Relaxed crystal structures

NiCrO4 (Cmcm), relaxed in r2SCAN+rVV10:
{"group": "Cmcm", "cell": {"a": 5.447, "b": 8.075, "c": 6.063}, "sites": [["Ni", "4a", 0, 0, 0], ["Cr", "4c", 0, 0.3588, 0.25], ["O", "8f", 0, 0.2429, 0.0336], ["O", "8g", 0.2559, 0.4777, 0.25]]}

NiMoO4 (C2/m), relaxed in r2SCAN+rVV10:
{"group": "C2/m", "cell": {"a": 9.527, "b": 8.712, "c": 7.613, "beta": 114.08}, "sites": [["Ni", "4h", 0, 0.1852, 0.5], ["Ni", "4i", 0.8151, 0, 0.1572], ["Mo", "4g", 0, 0.2193, 0], ["Mo", "4i", 0.22, 0, 0.3626], ["O", "4i", 0.1533, 0, 0.088], ["O", "4i", 0.1504, 0, 0.5625], ["O", "8j", 0.0009, 0.1515, 0.2383], ["O", "8j", 0.1576, 0.3397, 0.0803], ["O", "8j", 0.3404, 0.1574, 0.423]]}

ZnNiBr4 (Cmcm), relaxed in r2SCAN+rVV10:
{"group": "Cmcm", "cell": {"a": 7.28, "b": 10.524, "c": 7.645}, "sites": [["Ni", "4a", 0, 0, 0], ["Zn", "4c", 0, 0.3455, 0.25], ["Br", "8f", 0, 0.2367, 0.9822], ["Br", "8g", 0.2579, 0.5054, 0.25]]}

Ni3CrO4(SeO4)2 (P-1), relaxed in r2SCAN+rVV10:
{"group": "P-1", "cell": {"a": 4.861, "b": 10.977, "c": 7.872, "alpha": 90.04, "beta": 103.51, "gamma": 83.86}, "sites": [["Ni", "1a", 0, 0, 0], ["Ni", "1e", 0.5, 0.5, 0], ["Ni", "2i", 0.6692, 0.3335, 0.3324], ["Ni", "2i", 0.1634, 0.8353, 0.3298], ["Se", "2i", 0.6119, 0.0362, 0.2846], ["Se", "2i", 0.2802, 0.3663, 0.6187], ["Cr", "2i", 0.9375, 0.7021, 0.9519], ["O", "2i", 0.6812, 0.0763, 0.101], ["O", "2i", 0.8265, 0.9253, 0.397], ["O", "2i", 0.6125, 0.1602, 0.4106], ["O", "2i", 0.2786, 0.9965, 0.2436], ["O", "2i", 0.3476, 0.4044, 0.4337], ["O", "2i", 0.5, 0.2584, 0.7347], ["O", "2i", 0.2751, 0.4913, 0.7418], ["O", "2i", 0.9479, 0.325, 0.5779], ["O", "2i", 0.0205, 0.734, 0.772], ["O", "2i", 0.1622, 0.5923, 0.0535], ["O", "2i", 0.9533, 0.8281, 0.0769], ["O", "2i", 0.6075, 0.6547, 0.9045]]}

NiSeO3 (Pnma), relaxed in r2SCAN+rVV10:
{"group": "Pnma", "cell": {"a": 5.864, "b": 7.46, "c": 4.909}, "sites": [["Ni", "4b", 0, 0, 0.5], ["Se", "4c", 0.0186, 0.25, 0.9796], ["O", "4c", 0.0703, 0.25, 0.3265], ["O", "8d", 0.183, 0.0733, 0.8596]]}

Ni3CrO4(SO4)2 (P-1), relaxed in r2SCAN+rVV10:
{"group": "P-1", "cell": {"a": 4.74, "b": 10.772, "c": 7.784, "alpha": 91.21, "beta": 103.53, "gamma": 84.17}, "sites": [["Ni", "1a", 0, 0, 0], ["Ni", "1e", 0.5, 0.5, 0], ["Ni", "2i", 0.6731, 0.3356, 0.3397], ["Ni", "2i", 0.1668, 0.8391, 0.3343], ["S", "2i", 0.6134, 0.0376, 0.2853], ["S", "2i", 0.28, 0.3652, 0.6191], ["Cr", "2i", 0.9349, 0.7027, 0.9516], ["O", "2i", 0.6817, 0.0715, 0.1201], ["O", "2i", 0.8112, 0.9375, 0.384], ["O", "2i", 0.6173, 0.1519, 0.4021], ["O", "2i", 0.3075, 0.9996, 0.2455], ["O", "2i", 0.3468, 0.3985, 0.453], ["O", "2i", 0.4843, 0.2672, 0.7185], ["O", "2i", 0.2771, 0.4808, 0.7317], ["O", "2i", 0.9761, 0.3241, 0.5814], ["O", "2i", 0.0175, 0.733, 0.7695], ["O", "2i", 0.1584, 0.5913, 0.0542], ["O", "2i", 0.959, 0.8309, 0.0805], ["O", "2i", 0.5961, 0.6549, 0.901]]}

Ni3CrMo2O12 (P-1), relaxed in r2SCAN+D4:
{"group": "P-1", "cell": {"a": 5.025, "b": 11.223, "c": 7.936, "alpha": 87.9, "beta": 103.82, "gamma": 83.7}, "sites": [["Ni", "1a", 0, 0, 0], ["Ni", "1e", 0.5, 0.5, 0], ["Ni", "2i", 0.6614, 0.3321, 0.3255], ["Ni", "2i", 0.1629, 0.8304, 0.3295], ["Mo", "2i", 0.6033, 0.0357, 0.284], ["Mo", "2i", 0.2741, 0.37, 0.62], ["Cr", "2i", 0.9445, 0.7013, 0.9529], ["O", "2i", 0.6887, 0.0713, 0.0907], ["O", "2i", 0.8401, 0.9183, 0.3963], ["O", "2i", 0.6153, 0.1649, 0.4141], ["O", "2i", 0.26, 0.99, 0.2407], ["O", "2i", 0.3584, 0.4048, 0.4263], ["O", "2i", 0.5093, 0.2528, 0.7332], ["O", "2i", 0.2855, 0.4995, 0.7507], ["O", "2i", 0.9295, 0.3261, 0.5697], ["O", "2i", 0.0259, 0.7355, 0.7737], ["O", "2i", 0.1702, 0.5936, 0.0568], ["O", "2i", 0.9489, 0.8232, 0.073], ["O", "2i", 0.6253, 0.6557, 0.9105]]}

Ni3CrMoO8(SO4) (P-1), relaxed in r2SCAN+D4:
{"group": "P-1", "cell": {"a": 4.885, "b": 11.013, "c": 7.874, "alpha": 89.6, "beta": 103.72, "gamma": 83.96}, "sites": [["Ni", "1a", 0, 0, 0], ["Ni", "1e", 0.5, 0.5, 0], ["Ni", "2i", 0.6614, 0.3253, 0.3165], ["Ni", "2i", 0.1685, 0.8475, 0.3395], ["S", "2i", 0.6127, 0.0354, 0.2808], ["Mo", "2i", 0.2699, 0.366, 0.6137], ["Cr", "2i", 0.9443, 0.706, 0.9625], ["O", "2i", 0.6851, 0.0679, 0.118], ["O", "2i", 0.8086, 0.9373, 0.3836], ["O", "2i", 0.6141, 0.1462, 0.3932], ["O", "2i", 0.3142, 1.0004, 0.2405], ["O", "2i", 0.3551, 0.4012, 0.4189], ["O", "2i", 0.5088, 0.2482, 0.7222], ["O", "2i", 0.2754, 0.4997, 0.7469], ["O", "2i", 0.9238, 0.3117, 0.5618], ["O", "2i", 0.0212, 0.7384, 0.7811], ["O", "2i", 0.1681, 0.5955, 0.0635], ["O", "2i", 0.9635, 0.8319, 0.0852], ["O", "2i", 0.6154, 0.6604, 0.9209]]}

NiPtP4 (P-1), relaxed in r2SCAN+D4:
{"group": "P-1", "cell": {"a": 4.503, "b": 4.31, "c": 5.708, "alpha": 113.65, "beta": 112.69, "gamma": 80.58}, "sites": [["Ni", "1c", 0, 0.5, 0], ["Pt", "1f", 0.5, 0, 0.5], ["P", "2i", 0.0636, 0.3134, 0.3243], ["P", "2i", 0.6938, 0.9231, 0.1586]]}

NiPdP4 (P-1), relaxed in r2SCAN+D4:
{"group": "P-1", "cell": {"a": 4.46, "b": 4.3, "c": 5.729, "alpha": 113.17, "beta": 112.4, "gamma": 81.38}, "sites": [["Ni", "1c", 0, 0.5, 0], ["Pd", "1f", 0.5, 0, 0.5], ["P", "2i", 0.066, 0.3167, 0.326], ["P", "2i", 0.6948, 0.922, 0.1577]]}

NiPdP4 (P-1), relaxed in r2SCAN+rVV10:
{"group": "P-1", "cell": {"a": 4.461, "b": 4.303, "c": 5.736, "alpha": 113.17, "beta": 112.4, "gamma": 81.47}, "sites": [["Ni", "1c", 0, 0.5, 0], ["Pd", "1f", 0.5, 0, 0.5], ["P", "2i", 0.0666, 0.3169, 0.3262], ["P", "2i", 0.6946, 0.9214, 0.1576]]}

NiPdP4 (P21/c), relaxed in r2SCAN+rVV10:
{"group": "P2_1/c", "cell": {"a": 5.584, "b": 5.583, "c": 5.586, "beta": 89.99}, "sites": [["Ni", "2a", 0, 0, 0], ["Pd", "2d", 0.5, 0, 0.5], ["P", "4e", 0.3776, 0.3941, 0.3936], ["P", "4e", 0.1035, 0.6183, 0.882]]}

NiPdP4 (P2/c), relaxed in r2SCAN+rVV10:
{"group": "P2/n", "cell": {"a": 6.627, "b": 5.722, "c": 5.743, "beta": 120.55}, "sites": [["Ni", "2a", 0, 0, 0], ["Pd", "2b", 0.5, 0.5, 0], ["P", "4g", 0.9416, 0.8775, 0.3282], ["P", "4g", 0.0574, 0.3609, 0.1591]]}
